Relaxed point defects in Bi3SbTe6 (P21/m)

Each is one defect in a periodic cell, named by the atoms that it adds and removes. Nearby atoms may have rearranged, and its site needn't be the most stable one. Unless it was free, the lattice is the bulk crystal's, which may come from another functional.

One Te vacancy (Bi18Sb6Te35, charge +1, atomic moments summing to 0.5 μB), relaxed in r2SCAN+rVV10:
59
Lattice="13.0187 0 -0.0185 0 13.0211 0 -4.3224 0 12.6018" pbc="T T T"
Sb 10.557 5.483 0.317
Sb 10.507 9.875 0.318
Te 4.67 1.092 0.865
Sb 10.012 1.151 0.965
Te 4.842 5.361 1.003
Te 4.862 9.857 0.985
Te 12.043 3.181 1.468
Te 12.186 7.632 1.494
Te 12.022 12.085 1.473
Bi 6.845 3.282 1.739
Bi 6.849 11.926 1.747
Bi 6.973 7.596 1.838
Te 8.932 5.38 2.66
Te 8.915 9.821 2.673
Te 2.024 5.425 3.335
Te 2.031 9.786 3.338
Te 1.998 1.099 3.364
Bi -0.782 5.445 4.239
Bi -0.777 9.797 4.237
Bi -0.809 1.125 4.317
Te 5.675 3.255 4.832
Te 5.666 11.897 4.828
Te 5.685 7.574 4.857
Bi 2.684 3.263 5.531
Bi 2.662 7.598 5.529
Bi 2.679 11.943 5.531
Te 9.082 1.054 6.046
Te -0.384 3.297 6.311
Te 9.118 5.425 6.252
Te -0.401 7.615 6.277
Te 9.129 9.689 6.27
Te -0.395 11.939 6.293
Bi 6.073 1.069 7.044
Bi 6.071 5.401 7.094
Bi 6.086 9.75 7.093
Te 3.081 1.087 7.768
Te 3.061 5.433 7.787
Te 3.068 9.765 7.783
Bi 9.573 3.159 8.142
Bi 9.591 11.958 8.137
Bi 9.535 7.538 8.315
Te 6.804 3.196 9.219
Te 6.822 11.942 9.224
Te 6.734 7.565 9.265
Te -0.159 11.904 9.905
Te -0.199 3.316 9.957
Te -0.179 7.602 10.045
Bi 1.819 1.11 10.799
Bi 1.859 5.446 10.839
Bi 1.887 9.771 10.814
Te -3.537 9.758 11.044
Te -3.479 1.043 11.053
Te -3.556 5.382 11.072
Te 4.028 3.207 11.699
Te 4.025 7.597 11.716
Te 4.046 12 11.685
Sb -1.869 3.146 12.248
Sb -2.069 7.553 12.246
Sb -1.833 11.924 12.198

Bi in place of one Sb atom (Bi19Sb5Te36, charge +2), relaxed in r2SCAN+rVV10:
60
Lattice="13.0187 0 -0.0185 0 13.0211 0 -4.3224 0 12.6018" pbc="T T T"
Sb 10.676 5.533 0.251
Sb 10.577 9.905 0.338
Te 4.679 1.057 0.914
Te 4.713 5.376 0.951
Te 4.626 9.594 1.051
Te 12.408 3.399 1.424
Te 12.334 11.963 1.449
Te 12.216 7.664 1.492
Bi 6.908 3.16 1.618
Bi 7.031 7.486 1.806
Te 8.905 0.751 1.954
Bi 6.538 11.731 2.067
Te 9.025 5.279 2.566
Te 8.914 9.736 2.684
Te 1.992 1.1 3.361
Te 2.025 5.528 3.414
Te 1.929 9.784 3.44
Bi -0.851 1.168 4.126
Bi -0.804 5.542 4.3
Bi -0.876 9.809 4.378
Te 5.625 3.26 4.83
Te 5.621 7.615 4.941
Te 5.547 11.888 4.973
Bi 2.639 3.282 5.527
Bi 2.619 7.639 5.633
Bi 2.527 11.959 5.629
Te 8.978 1.029 6.069
Te -0.473 3.269 6.231
Te 9.036 5.428 6.208
Te 9 9.719 6.283
Te -0.54 12.082 6.275
Te -0.461 7.637 6.383
Bi 6.001 1.146 7.103
Bi 5.983 5.432 7.059
Bi 5.98 9.706 7.232
Te 2.995 1.134 7.793
Te 2.997 5.423 7.802
Te 2.97 9.82 7.9
Bi 9.578 3.186 8.057
Bi 9.48 11.926 8.192
Bi 9.496 7.541 8.285
Te 6.832 3.215 9.281
Te 6.711 7.524 9.312
Te 6.727 11.973 9.301
Te -0.194 3.297 9.917
Te -0.248 7.674 10.048
Te -0.271 11.868 9.995
Bi 1.742 1.12 10.796
Bi 1.841 5.446 10.856
Bi 1.674 9.714 10.925
Te -3.208 1.013 10.99
Te -3.43 5.378 10.984
Te -3.584 9.691 11.047
Te 3.93 3.277 11.54
Te 3.991 7.608 11.715
Bi 7.089 1.253 12.212
Te 4.142 12.321 12.176
Sb -1.73 3.298 12.34
Sb -2.048 7.508 12.321
Sb -1.908 11.706 12.355

Bi in place of one Sb atom (Bi49Sb15Te96), relaxed in r2SCAN+rVV10:
160
Lattice="0 17.3614 0 -8.6963 8.6807 -12.5833 -17.3411 8.6807 12.6204" pbc="T T T"
Te -9.544 11.922 -11.12
Te -9.544 16.263 -11.12
Te -9.545 20.602 -11.121
Te -9.545 24.944 -11.119
Te -6.685 9.754 -9.307
Te -6.68 14.096 -9.306
Te -6.681 18.435 -9.307
Te -6.682 22.774 -9.307
Bi -9.484 9.757 -8.409
Bi -9.479 14.098 -8.409
Bi -9.48 18.436 -8.407
Bi -9.481 22.776 -8.409
Bi -6.036 7.579 -7.116
Bi -6.034 11.92 -7.116
Bi -6.032 16.261 -7.113
Bi -6.033 20.6 -7.115
Te -9.117 7.576 -6.389
Te -9.115 11.919 -6.39
Te -9.111 16.258 -6.385
Te -9.112 20.598 -6.386
Te -12.601 14.122 -6.173
Te -12.595 18.46 -6.168
Te -12.601 22.798 -6.172
Te -12.603 27.14 -6.178
Bi -15.679 14.112 -5.452
Bi -15.681 22.806 -5.452
Bi -15.674 18.459 -5.44
Bi -15.678 27.14 -5.438
Te -5.698 5.402 -4.876
Te -5.702 9.743 -4.876
Te -18.723 14.075 -4.854
Te -5.698 14.083 -4.875
Te -5.698 18.425 -4.873
Te -18.723 22.78 -4.856
Te -18.723 27.106 -4.852
Te -18.709 18.424 -4.832
Bi -12.229 11.938 -4.156
Bi -12.228 16.279 -4.15
Bi -12.229 20.623 -4.151
Bi -12.229 24.963 -4.156
Te -15.028 11.946 -3.252
Te -15.028 24.965 -3.252
Te -15.027 16.283 -3.247
Te -15.028 20.627 -3.25
Te -8.895 7.617 -2.709
Te -8.895 11.955 -2.708
Te -21.925 16.302 -2.677
Te -8.907 16.297 -2.693
Te -21.924 20.634 -2.677
Te -8.907 20.637 -2.693
Te -21.925 24.982 -2.688
Te -21.928 29.314 -2.689
Bi -6.876 5.439 -1.801
Bi -6.874 9.78 -1.799
Bi -19.927 14.103 -1.789
Bi -6.877 14.122 -1.801
Bi -19.894 18.462 -1.77
Bi -6.886 18.462 -1.797
Bi -19.924 22.82 -1.788
Bi -19.885 27.143 -1.771
Te -12.162 22.808 -1.451
Te -12.162 9.779 -1.446
Te -12.163 14.109 -1.449
Te -12.163 18.46 -1.438
Te -4.753 7.596 -0.861
Te -4.753 11.941 -0.86
Te -17.777 16.271 -0.858
Te -4.753 16.279 -0.863
Te -17.773 20.628 -0.856
Te -4.753 20.618 -0.863
Te -17.781 24.966 -0.853
Te -17.781 29.301 -0.852
Sb -10.48 7.615 -0.349
Sb -10.48 11.947 -0.347
Sb -23.51 16.293 -0.317
Sb -10.495 16.28 -0.33
Sb -23.506 20.632 -0.316
Sb -10.495 20.643 -0.33
Sb -23.502 24.968 -0.319
Sb -23.504 29.317 -0.32
Bi -15.52 18.431 0.247
Sb -2.526 5.408 0.363
Sb -2.524 9.748 0.362
Sb -15.52 14.074 0.39
Sb -2.527 14.091 0.363
Sb -2.525 18.431 0.361
Sb -15.515 22.786 0.39
Sb -15.551 27.113 0.382
Te -8.262 5.423 0.88
Te -8.262 9.762 0.884
Te -21.287 14.103 0.901
Te -8.264 14.104 0.881
Te -21.278 18.443 0.916
Te -8.265 18.445 0.884
Te -21.285 22.785 0.901
Te -21.283 27.125 0.904
Te -13.856 11.908 1.485
Te -13.827 16.204 1.487
Te -13.823 20.663 1.481
Te -13.856 24.961 1.481
Bi -6.137 7.58 1.82
Bi -6.137 11.919 1.821
Bi -19.144 16.268 1.839
Bi -6.138 16.262 1.814
Bi -19.14 20.593 1.838
Bi -6.137 20.602 1.814
Bi -19.156 24.939 1.834
Bi -19.157 29.285 1.835
Te -4.115 5.404 2.722
Te -4.115 9.743 2.722
Te -17.126 14.081 2.738
Te -4.116 14.085 2.722
Te -17.131 18.425 2.719
Te -4.116 18.425 2.719
Te -17.124 22.769 2.737
Te -17.137 27.106 2.742
Te -11.005 9.756 3.309
Te -10.985 14.078 3.311
Te -11.005 18.439 3.28
Te -10.985 22.79 3.308
Bi -13.805 9.757 4.211
Bi -13.793 14.092 4.187
Bi -13.81 18.439 4.158
Bi -13.791 22.785 4.187
Te -7.316 7.616 4.901
Te -7.317 11.952 4.901
Te -20.335 16.297 4.912
Te -7.317 16.297 4.899
Te -20.332 20.64 4.911
Te -7.317 20.635 4.901
Te -20.33 24.979 4.913
Te -20.33 29.318 4.913
Bi -10.358 7.583 5.502
Bi -10.358 11.917 5.504
Bi -10.364 16.265 5.486
Bi -10.365 20.6 5.49
Te -13.434 7.577 6.226
Te -13.434 11.92 6.225
Te -13.445 16.269 6.194
Te -13.446 20.591 6.194
Te -16.916 14.123 6.435
Te -16.922 18.462 6.427
Te -16.916 22.804 6.434
Te -16.916 27.143 6.435
Bi -19.999 18.462 7.149
Bi -19.995 14.121 7.154
Bi -19.994 22.802 7.154
Bi -19.996 27.142 7.156
Bi -16.553 11.944 8.456
Bi -16.56 16.288 8.454
Bi -16.56 20.621 8.453
Bi -16.554 24.963 8.457
Te -19.355 11.948 9.348
Te -19.36 16.287 9.346
Te -19.36 20.626 9.347
Te -19.356 24.967 9.348
Te -16.49 9.78 11.165
Te -16.488 14.118 11.166
Te -16.484 18.459 11.162
Te -16.492 22.802 11.166

One Bi vacancy (Bi17Sb6Te36, charge -2, atomic moments summing to 0.6 μB), relaxed in r2SCAN+rVV10:
59
Lattice="13.0187 0 -0.0185 0 13.0211 0 -4.3224 0 12.6018" pbc="T T T"
Sb 10.37 9.931 0.238
Sb 10.472 1.155 0.332
Sb 10.339 5.376 0.262
Te 4.699 5.415 0.874
Te 4.711 9.76 0.866
Te 4.519 1.083 0.976
Te 12.127 3.276 1.48
Te 12.129 11.971 1.462
Te 12.076 7.621 1.559
Bi 6.824 3.2 1.656
Bi 6.894 7.583 1.722
Bi 6.837 11.962 1.664
Te 8.842 9.807 2.639
Te 8.855 1.079 2.665
Te 8.825 5.359 2.669
Te 1.975 1.141 3.346
Te 2.061 5.456 3.33
Te 2.046 9.819 3.319
Bi -0.76 5.533 4.14
Bi -0.776 9.793 4.13
Bi -0.863 1.15 4.294
Te 5.692 3.237 4.816
Te 5.693 7.583 4.833
Te 5.685 11.932 4.822
Bi 2.662 7.637 5.492
Bi 2.691 3.247 5.582
Bi 2.672 12.025 5.567
Te -0.394 7.648 6.222
Te 9.172 1.049 6.344
Te -0.385 3.324 6.279
Te 9.154 9.719 6.343
Te -0.395 11.958 6.27
Te 9.163 5.401 6.36
Bi 6.028 1.072 7.07
Bi 6.093 5.398 7.055
Bi 6.089 9.768 7.051
Te 3.063 9.806 7.747
Te 3.066 1.115 7.804
Te 3.068 5.469 7.758
Bi 9.604 3.195 8.369
Bi 9.486 7.547 8.441
Bi 9.604 11.882 8.357
Te 6.645 7.572 9.246
Te 6.756 11.916 9.248
Te 6.754 3.228 9.255
Te -0.247 7.562 9.945
Te -0.033 3.018 10.01
Te -0.046 12.097 9.978
Bi 1.74 5.33 10.766
Bi 1.736 9.821 10.751
Te -3.473 1.039 11.097
Te -3.549 5.404 11.093
Te -3.513 9.717 11.098
Te 4.034 3.245 11.67
Te 3.972 7.575 11.681
Te 4.003 11.955 11.663
Sb -1.758 3.154 12.211
Sb -1.732 11.894 12.195
Sb -1.946 7.517 12.265

One Bi vacancy (Bi17Sb6Te36, atomic moments summing to 0.6 μB), loosely relaxed in r2SCAN+rVV10:
59
Lattice="13.0187 0 -0.0185 0 13.0211 0 -4.3224 0 12.6018" pbc="T T T"
Sb 10.587 5.442 0.284
Sb 10.513 1.126 0.44
Sb 10.554 9.834 0.39
Te 4.661 1.084 0.91
Te 4.7 5.414 0.91
Te 4.697 9.76 0.878
Te 12.145 3.322 1.481
Te 12.173 11.961 1.52
Te 12.149 7.709 1.713
Bi 6.909 3.229 1.771
Bi 6.909 7.597 1.754
Bi 6.855 11.956 1.786
Te 8.912 5.416 2.604
Te 8.873 9.779 2.7
Te 8.885 1.08 2.76
Te 2.038 1.062 3.31
Te 2.007 5.384 3.347
Te 2.11 9.786 3.375
Bi -0.819 5.288 4.218
Bi -0.703 9.731 4.199
Te -0.467 0.822 4.593
Te 5.675 7.538 4.849
Te 5.701 3.17 4.865
Te 5.585 11.877 4.925
Bi 2.68 11.934 5.492
Bi 2.719 3.254 5.569
Bi 2.647 7.55 5.553
Te -0.434 7.531 6.209
Te -0.377 3.087 6.271
Te 9.163 5.328 6.345
Te 9.189 0.929 6.444
Te 9.179 9.778 6.407
Bi 6.107 5.369 7.051
Bi 6.068 9.66 7.127
Bi 6.087 1.039 7.168
Te 3.081 1.097 7.825
Te 3.071 5.392 7.763
Te 3.055 9.73 7.761
Bi 9.511 3.145 8.416
Bi 9.53 7.513 8.358
Bi 9.405 11.832 8.568
Te 6.696 3.213 9.299
Te 6.71 7.506 9.28
Te 6.563 11.848 9.33
Te -0.246 11.935 9.786
Te -0.251 3.279 9.915
Te -0.233 7.587 9.905
Bi 1.774 1.107 10.796
Bi 1.781 9.769 10.801
Bi 1.794 5.433 10.854
Te -3.506 5.411 11.124
Te -3.535 1.05 11.159
Te -3.516 9.684 11.171
Te 3.952 3.237 11.683
Te 3.927 7.608 11.655
Te 3.906 11.952 11.746
Sb -1.793 11.867 12.188
Sb -1.861 3.213 12.263
Sb -1.799 7.52 12.275
